Relaxed surfaces of Ca3Pd2Ga2 (Pbcm)

Miller indices refer to the conventional cell with roughly a = 5.7 Å, b = 7.8 Å, c = 13.7 Å. A slab's termination, or an adsorbate's site, needn't be the most stable one. Unless it was free, the lattice is the bulk crystal's, which may come from another functional.

A (100) slab (24 Ca, 16 Ga and 16 Pd atoms), relaxed in PBEsol:
56
Lattice="7.8435 0 0 0 13.7083 0 0 0 24.8688" pbc="T T F"
Ca 3.165 1.3 7.609
Ga 0.901 3.427 7.596
Ca 3.165 5.554 7.609
Ca 0.757 8.154 7.609
Ga 3.021 10.281 7.596
Ca 0.757 12.408 7.609
Pd 0.307 1.267 8.745
Pd 0.307 5.588 8.745
Pd 3.615 8.121 8.745
Pd 3.615 12.442 8.745
Ga 5.883 0 8.82
Ca 5.968 3.427 8.823
Ga 5.883 6.854 8.82
Ca 5.797 10.281 8.823
Ga 1.961 0 10.326
Pd 4.212 1.285 10.286
Pd 4.212 5.569 10.286
Ga 1.961 6.854 10.326
Pd 7.553 8.139 10.286
Pd 7.553 12.424 10.286
Ca 1.991 3.427 10.38
Ca 1.93 10.281 10.38
Ca 7.06 1.348 11.611
Ga 4.733 3.427 11.593
Ca 7.06 5.507 11.611
Ca 4.705 8.202 11.611
Ga 7.033 10.281 11.593
Ca 4.705 12.361 11.611
Ca 3.138 1.348 13.258
Ga 0.811 3.427 13.276
Ca 3.138 5.507 13.258
Ca 0.784 8.202 13.258
Ga 3.111 10.281 13.276
Ca 0.784 12.361 13.258
Ga 5.883 0 14.542
Ca 5.913 3.427 14.489
Ga 5.883 6.854 14.542
Ca 5.852 10.281 14.489
Pd 0.29 1.285 14.583
Pd 0.29 5.569 14.583
Pd 3.632 8.139 14.583
Pd 3.632 12.424 14.583
Ga 1.961 0 16.048
Ca 2.046 3.427 16.046
Ga 1.961 6.854 16.048
Ca 1.876 10.281 16.046
Pd 4.228 1.267 16.123
Pd 4.228 5.588 16.123
Pd 7.537 8.121 16.123
Pd 7.537 12.442 16.123
Ca 7.087 1.3 17.26
Ga 4.822 3.427 17.273
Ca 7.087 5.554 17.26
Ca 4.678 8.154 17.26
Ga 6.943 10.281 17.273
Ca 4.678 12.408 17.26

A (111) slab (36 Ca, 24 Ga and 24 Pd atoms), relaxed in PBEsol:
84
Lattice="9.7158 0 0 3.3837 14.4687 0 0 0 27.6164" pbc="T T F"
Ca 2.557 6.285 7.687
Ca 7.644 1.199 7.874
Ca 7.989 10.586 7.975
Ga 5.115 12.169 8.015
Ca 4.656 3.327 8.058
Pd 5.575 5.942 8.336
Ga 10.069 8.17 8.539
Pd 12.711 13.298 8.589
Ca 2.611 10.281 8.677
Ca 1.767 0.89 8.765
Ga 7.545 4.488 8.828
Pd 9.75 5.705 9.112
Ga 4.804 0.6 9.3
Ga 4.496 7.986 9.277
Pd 7.03 12.864 9.44
Pd 5.648 10.186 9.51
Pd 9.245 2.868 9.682
Ga 1.791 4.071 9.9
Ca 7.472 7.622 9.963
Ca 10.096 12.747 10.098
Ga 8.914 0.45 10.432
Pd 9.715 9.868 10.372
Pd 3.609 2.466 10.689
Ca 4.781 5.239 10.941
Ca 1.826 7.384 11.025
Ga 7.47 10.962 11.118
Ca 4.378 12.418 11.052
Ca 6.639 2.213 11.329
Ca 8.981 4.877 11.873
Ga 11.488 10.574 12.126
Ca 7.405 14.199 12.181
Ca 1.082 1.88 12.32
Ca 4.85 9.117 12.259
Pd 2.298 4.564 12.421
Pd 9.245 11.737 12.762
Ga 6.73 6.686 12.918
Ga 4.104 2.95 13.229
Ca 8.949 8.803 13.156
Ca 11.487 13.866 13.248
Pd 6.361 4.22 13.477
Ga 10.892 6.398 13.805
Pd 2.318 8.694 13.828
Pd 3.579 11.359 13.788
Ga 4.72 13.655 13.811
Pd 5.867 1.363 14.139
Ga 8.125 2.633 14.387
Ca 4.126 6.186 14.369
Ca 6.663 11.25 14.46
Ga 8.882 13.366 14.699
Pd 6.367 8.316 14.854
Pd 9.93 1.02 15.195
Ca 1.431 3.704 15.297
Ca 8.207 5.854 15.435
Ca 10.762 10.936 15.358
Ga 4.124 9.479 15.49
Ca 3.248 0.707 15.744
Ca 5.59 3.371 16.287
Ga 8.142 9.091 16.499
Ca 11.234 7.634 16.564
Ca 4.07 12.668 16.591
Ca 7.447 0.345 16.675
Pd 8.62 3.118 16.928
Ga 3.315 5.133 17.184
Pd 5.897 10.184 17.244
Ca 5.516 7.305 17.518
Ga 0.722 1.513 17.717
Ca 8.14 12.43 17.654
Pd 2.984 2.715 17.935
Pd 9.964 9.866 18.106
Pd 8.582 7.188 18.176
Ga 7.424 4.984 18.316
Ga 11.117 12.067 18.34
Pd 5.863 14.347 18.504
Ga 4.684 1.096 18.788
Ca 10.461 4.694 18.851
Ca 3.286 9.772 18.939
Pd 2.901 6.754 19.028
Ga 5.543 11.882 19.078
Pd 10.037 14.11 19.28
Ca 7.573 2.257 19.558
Ga 10.497 7.883 19.602
Ca 7.623 9.466 19.642
Ca 4.584 4.385 19.742
Ca 3.34 13.767 19.93

A (110) slab (36 Ca, 24 Ga and 24 Pd atoms), relaxed in PBEsol:
84
Lattice="9.7158 0 0 0 13.7083 0 0 0 27.8967" pbc="T T F"
Ca 1.74 3.427 7.381
Ga 1.816 0.051 7.699
Ga 1.816 6.803 7.699
Ca 1.9 10.281 7.674
Pd 9.44 1.321 7.978
Pd 9.44 5.533 7.978
Ga 4.678 3.427 8.203
Ca 4.833 8.091 8.172
Ca 4.833 12.471 8.172
Pd 3.656 1.287 8.868
Pd 3.656 5.568 8.868
Ga 8.901 3.427 9.13
Ca 8.969 8.197 9.171
Ca 8.969 12.365 9.171
Ga 6.688 10.281 9.443
Ca 6.705 1.44 9.545
Ca 6.705 5.414 9.545
Pd 2.36 8.171 9.745
Pd 2.36 12.392 9.745
Ca 1.078 1.372 10.531
Ca 1.078 5.482 10.531
Ga 1.103 10.281 10.505
Pd 6.376 8.09 10.76
Pd 6.376 12.473 10.76
Ga 4.096 0.024 11.08
Ca 4.014 3.427 11.143
Ga 4.096 6.83 11.08
Ca 4.118 10.281 11.071
Ca 8.159 10.281 12.12
Ca 8.145 3.427 12.234
Ga 8.15 6.861 12.174
Ga 8.15 13.702 12.174
Pd 5.895 1.269 12.39
Pd 5.895 5.585 12.39
Ga 1.385 3.427 12.838
Ca 1.464 8.21 12.762
Ca 1.464 12.352 12.762
Pd 0.229 1.251 13.509
Pd 0.229 5.603 13.509
Ga 5.51 3.427 13.734
Ca 5.562 8.197 13.733
Ca 5.562 12.366 13.733
Ca 3.283 1.343 14.163
Ca 3.283 5.511 14.163
Ga 3.335 10.281 14.163
Pd 8.616 8.105 14.388
Pd 8.616 12.457 14.388
Ca 7.381 1.356 15.135
Ca 7.381 5.498 15.135
Ga 7.46 10.281 15.058
Pd 2.95 8.123 15.507
Pd 2.95 12.439 15.507
Ga 0.694 0.007 15.723
Ga 0.694 6.847 15.723
Ca 0.7 10.281 15.663
Ca 0.686 3.427 15.777
Ca 4.727 3.427 16.826
Ga 4.749 6.878 16.817
Ca 4.831 10.281 16.754
Ga 4.749 13.684 16.817
Pd 2.469 1.235 17.137
Pd 2.469 5.619 17.137
Ga 7.742 3.427 17.391
Ca 7.767 8.226 17.366
Ca 7.767 12.337 17.366
Pd 6.485 1.317 18.151
Pd 6.485 5.537 18.151
Ca 2.14 8.295 18.352
Ca 2.14 12.268 18.352
Ga 2.157 3.427 18.453
Ca 9.592 1.343 18.725
Ca 9.592 5.511 18.725
Ga 9.66 10.281 18.767
Pd 5.189 8.141 19.028
Pd 5.189 12.422 19.028
Ca 4.012 1.237 19.724
Ca 4.012 5.617 19.724
Ga 4.167 10.281 19.693
Pd 9.121 8.176 19.919
Pd 9.121 12.387 19.919
Ca 6.945 3.427 20.222
Ga 7.029 6.906 20.198
Ga 7.029 13.657 20.198
Ca 7.105 10.281 20.516

A (210) slab (48 Ca, 32 Ga and 32 Pd atoms), relaxed in PBEsol:
112
Lattice="13.7083 0 0 0 16.702 0 0 0 26.3921" pbc="T T F"
Ga 3.427 0.468 7.61
Ca 8.139 0.514 7.576
Ca 12.423 0.514 7.576
Ca 3.427 3.561 7.671
Ga 0.075 3.459 7.923
Ga 6.779 3.459 7.923
Ca 10.281 3.468 7.874
Ga 10.281 15.114 8.34
Ca 1.312 14.978 8.408
Ca 5.542 14.978 8.408
Pd 1.284 1.326 8.534
Pd 5.57 1.326 8.534
Pd 1.328 5.4 8.77
Pd 5.526 5.4 8.77
Pd 8.124 14.944 9.623
Pd 12.439 14.944 9.623
Pd 8.164 2.423 9.754
Pd 12.399 2.423 9.754
Ga 3.427 5.638 10.024
Ca 8.191 5.57 10.027
Ca 12.371 5.57 10.027
Ca 8.084 9.847 10.213
Ca 12.478 9.847 10.213
Ga 3.427 9.836 10.342
Ca 10.281 12.92 10.428
Ca 3.427 12.83 10.526
Ga 0.009 12.871 10.472
Ga 6.846 12.871 10.472
Ca 3.427 0.388 10.609
Ga 6.864 0.355 10.565
Ca 10.281 0.392 10.59
Ga 13.698 0.355 10.565
Ca 1.372 3.412 10.848
Ca 5.482 3.412 10.848
Ga 10.281 3.434 10.811
Ga 10.281 7.722 10.909
Ca 1.417 7.602 11.069
Ca 5.437 7.602 11.069
Pd 1.276 10.755 11.2
Pd 5.578 10.755 11.2
Pd 1.289 14.954 11.279
Pd 5.565 14.954 11.279
Pd 8.093 7.636 12.293
Pd 12.47 7.636 12.293
Pd 8.134 11.798 12.4
Pd 12.428 11.798 12.4
Ga 3.427 14.94 12.687
Ca 8.2 14.946 12.685
Ca 12.363 14.946 12.685
Ca 8.206 2.477 12.89
Ca 12.357 2.477 12.89
Ga 3.427 2.477 12.955
Ca 10.281 5.541 13.047
Ca 10.281 9.763 13.129
Ga 6.889 5.513 13.17
Ga 13.674 5.513 13.17
Ga 0.035 9.728 13.222
Ga 6.819 9.728 13.222
Ca 3.427 5.477 13.263
Ca 3.427 9.699 13.345
Ga 10.281 12.764 13.437
Ca 1.352 12.764 13.502
Ca 5.502 12.764 13.502
Ca 1.346 0.294 13.707
Ca 5.508 0.294 13.707
Ga 10.281 0.3 13.705
Pd 1.28 3.442 13.992
Pd 5.574 3.442 13.992
Pd 1.239 7.604 14.099
Pd 5.616 7.604 14.099
Pd 8.143 0.286 15.113
Pd 12.42 0.286 15.113
Pd 8.13 4.485 15.192
Pd 12.432 4.485 15.192
Ca 8.271 7.638 15.323
Ca 12.291 7.638 15.323
Ga 3.427 7.518 15.483
Ca 8.226 11.828 15.544
Ca 12.336 11.828 15.544
Ga 3.427 11.806 15.581
Ca 3.427 14.848 15.802
Ga 0.01 14.885 15.827
Ga 6.844 14.885 15.827
Ca 10.281 14.852 15.783
Ga 6.863 2.369 15.92
Ca 10.281 2.41 15.866
Ga 13.7 2.369 15.92
Ca 3.427 2.32 15.964
Ga 10.281 5.405 16.051
Ca 1.23 5.393 16.179
Ca 5.624 5.393 16.179
Ga 10.281 9.602 16.368
Ca 1.337 9.67 16.365
Ca 5.517 9.67 16.365
Pd 1.31 12.817 16.638
Pd 5.544 12.817 16.638
Pd 1.269 0.296 16.77
Pd 5.585 0.296 16.77
Pd 8.183 9.84 17.623
Pd 12.38 9.84 17.623
Pd 8.139 13.915 17.858
Pd 12.424 13.915 17.858
Ca 8.167 0.262 17.985
Ca 12.396 0.262 17.985
Ga 3.427 0.126 18.052
Ca 3.427 11.772 18.519
Ga 6.929 11.781 18.469
Ga 13.633 11.781 18.469
Ca 10.281 11.679 18.721
Ca 1.285 14.727 18.816
Ca 5.569 14.727 18.816
Ga 10.281 14.773 18.782
